Relaxed surfaces of TiSe2 (P-3m1)

Miller indices refer to the conventional cell with roughly a = 3.5 Å, c = 6.0 Å. A slab's termination, or an adsorbate's site, needn't be the most stable one. Unless it was free, the lattice is the bulk crystal's, which may come from another functional.

A (0001) slab with H added as an adsorbate (1 H, 12 Se and 6 Ti atoms), relaxed in RPBE with the first 9 atoms held:
19
Lattice="0 6.1372 0 -5.315 3.0686 0 0 0 23.8733" pbc="T T F"
Se -1.772 1.023 4.977
Se -3.543 4.091 4.977
Se 0 4.091 4.977
Ti 0 0 6.544
Ti -1.772 3.069 6.544
Ti -3.543 6.137 6.544
Se -3.543 2.046 8.111
Se 0 2.046 8.111
Se -1.772 5.114 8.111
Se 0 3.927 13.29
Se -3.605 4.033 13.288
Se -1.71 7.101 13.288
Ti -1.925 3.063 14.82
Ti 0 5.866 14.822
Ti -3.39 6.132 14.82
Se 0 1.952 16.253
Se -1.771 5.019 16.455
Se -3.544 8.087 16.455
H 0 1.958 17.736

A (0001) slab with H added as an adsorbate (1 H, 12 Se and 6 Ti atoms), relaxed in RPBE with the first 9 atoms held:
19
Lattice="0 6.1372 0 -5.315 3.0686 0 0 0 23.8733" pbc="T T F"
Se -1.772 1.023 4.977
Se -3.543 4.091 4.977
Se 0 4.091 4.977
Ti 0 0 6.544
Ti -1.772 3.069 6.544
Ti -3.543 6.137 6.544
Se -3.543 2.046 8.111
Se 0 2.046 8.111
Se -1.772 5.114 8.111
Se -3.483 4.126 13.268
Se -0.011 4.136 13.312
Se -1.739 7.128 13.312
Ti -5.148 3.165 14.791
Ti -1.709 3.002 14.852
Ti -3.569 6.225 14.852
Se -3.519 2.054 16.446
Se -5.296 5.131 16.446
Se -1.977 4.996 16.623
H -0.659 5.757 16.76

A (0001) slab (12 Se and 6 Ti atoms), relaxed in RPBE with the first 9 atoms held:
18
Lattice="0 6.1372 0 -5.315 3.0686 0 0 0 23.8733" pbc="T T F"
Se -1.772 1.023 4.977
Se -3.543 4.091 4.977
Se 0 4.091 4.977
Ti 0 0 6.544
Ti -1.772 3.069 6.544
Ti -3.543 6.137 6.544
Se -3.543 2.046 8.111
Se 0 2.046 8.111
Se -1.772 5.114 8.111
Se -1.844 1.065 13.135
Se -3.616 4.134 13.135
Se -0.073 4.134 13.135
Ti -0.073 0.042 14.701
Ti -1.844 3.111 14.701
Ti -3.616 6.179 14.701
Se -3.616 2.088 16.267
Se -0.073 2.088 16.267
Se -1.844 5.156 16.267

A (0001) slab with OH added as an adsorbate (1 H, 1 O, 12 Se and 6 Ti atoms), relaxed in RPBE with the first 9 atoms held:
20
Lattice="0 6.1372 0 -5.315 3.0686 0 0 0 23.8733" pbc="T T F"
Se -1.772 1.023 4.977
Se -3.543 4.091 4.977
Se 0 4.091 4.977
Ti 0 0 6.544
Ti -1.772 3.069 6.544
Ti -3.543 6.137 6.544
Se -3.543 2.046 8.111
Se 0 2.046 8.111
Se -1.772 5.114 8.111
Se -1.777 7.162 12.979
Se -3.549 4.093 13.314
Se -0.006 4.093 13.314
Ti -1.778 2.92 14.784
Ti -3.419 6.214 14.783
Ti -0.135 6.213 14.782
O -1.776 7.161 15.75
Se -1.774 4.5 16.587
Se -4.785 5.423 16.587
Se -4.079 8.492 16.585
H -1.775 7.161 16.726

A (0001) slab with OH added as an adsorbate (1 H, 1 O, 12 Se and 6 Ti atoms), relaxed in RPBE with the first 9 atoms held:
20
Lattice="0 6.1372 0 -5.315 3.0686 0 0 0 23.8733" pbc="T T F"
Se -1.772 1.023 4.977
Se -3.543 4.091 4.977
Se 0 4.091 4.977
Ti 0 0 6.544
Ti -1.772 3.069 6.544
Ti -3.543 6.137 6.544
Se -3.543 2.046 8.111
Se 0 2.046 8.111
Se -1.772 5.114 8.111
Se -3.305 3.586 13.187
Se -1.412 6.566 13.217
Se -5.092 6.793 13.218
Ti -1.489 2.492 14.622
Ti -3.339 5.717 14.623
Ti -4.884 8.807 14.939
Se -5.053 4.857 16.325
Se -3.073 7.565 16.323
Se -2.111 4.28 16.489
O -0.405 5.159 16.919
H -0.633 5.94 17.461

A (0001) slab (4 Se and 2 Ti atoms), relaxed in r2SCAN+rVV10:
6
Lattice="3.5433 0 0 -1.7717 3.0686 0 0 0 23.8256" pbc="T T F"
Se 1.772 1.023 7.34
Ti 0 0 8.866
Se 0 2.046 10.386
Se 1.772 1.023 13.439
Ti 0 0 14.959
Se 0 2.046 16.486

A (0001) slab with H added as an adsorbate (1 H, 12 Se and 6 Ti atoms), relaxed in r2SCAN+rVV10 with the first 9 atoms held:
19
Lattice="0 6.1372 0 -5.315 3.0686 0 0 0 23.8256" pbc="T T F"
Se -1.772 1.023 6.09
Se -3.543 4.091 6.09
Se 0 4.091 6.09
Ti 0 0 7.616
Ti -1.772 3.069 7.616
Ti -3.543 6.137 7.616
Se -3.543 2.046 9.136
Se 0 2.046 9.136
Se -1.772 5.114 9.136
Se -1.714 1.056 12.191
Se 0 4.025 12.191
Se -3.601 4.125 12.191
Ti -1.917 3.152 13.679
Ti 0 5.97 13.679
Ti -3.398 6.221 13.679
Se 0 2.046 15.092
Se -3.543 2.046 15.271
Se -1.772 5.114 15.271
H 0 2.046 16.56

A (0001) slab with H added as an adsorbate (1 H, 12 Se and 6 Ti atoms), relaxed in r2SCAN+rVV10 with the first 9 atoms held:
19
Lattice="0 6.1372 0 -5.315 3.0686 0 0 0 23.8256" pbc="T T F"
Se -1.772 1.023 6.09
Se -3.543 4.091 6.09
Se 0 4.091 6.09
Ti 0 0 7.616
Ti -1.772 3.069 7.616
Ti -3.543 6.137 7.616
Se -3.543 2.046 9.136
Se 0 2.046 9.136
Se -1.772 5.114 9.136
Se -3.514 4.118 12.165
Se -0.043 4.126 12.203
Se -1.772 7.121 12.201
Ti -5.188 3.154 13.636
Ti -1.747 2.992 13.698
Ti -3.605 6.214 13.697
Se -0.014 2.051 15.254
Se -3.554 8.183 15.254
Se -1.997 4.993 15.42
H -0.676 5.72 15.556

A (0001) slab with H added as an adsorbate (1 H, 12 Se and 6 Ti atoms), relaxed in r2SCAN+rVV10 with the first 9 atoms held:
19
Lattice="0 6.1372 0 -5.315 3.0686 0 0 0 23.8256" pbc="T T F"
Se -1.772 1.023 6.09
Se -3.543 4.091 6.09
Se 0 4.091 6.09
Ti 0 0 7.616
Ti -1.772 3.069 7.616
Ti -3.543 6.137 7.616
Se -3.543 2.046 9.136
Se 0 2.046 9.136
Se -1.772 5.114 9.136
Se -1.771 1.022 12.203
Se -3.545 4.103 12.167
Se -0.01 4.087 12.167
Ti -5.256 3.035 13.646
Ti -1.778 3.074 13.684
Ti -3.551 6.14 13.684
Se -3.551 2.05 15.238
Se -0.04 2.092 15.31
Se -1.831 5.126 15.31
H -0.769 0.444 15.368
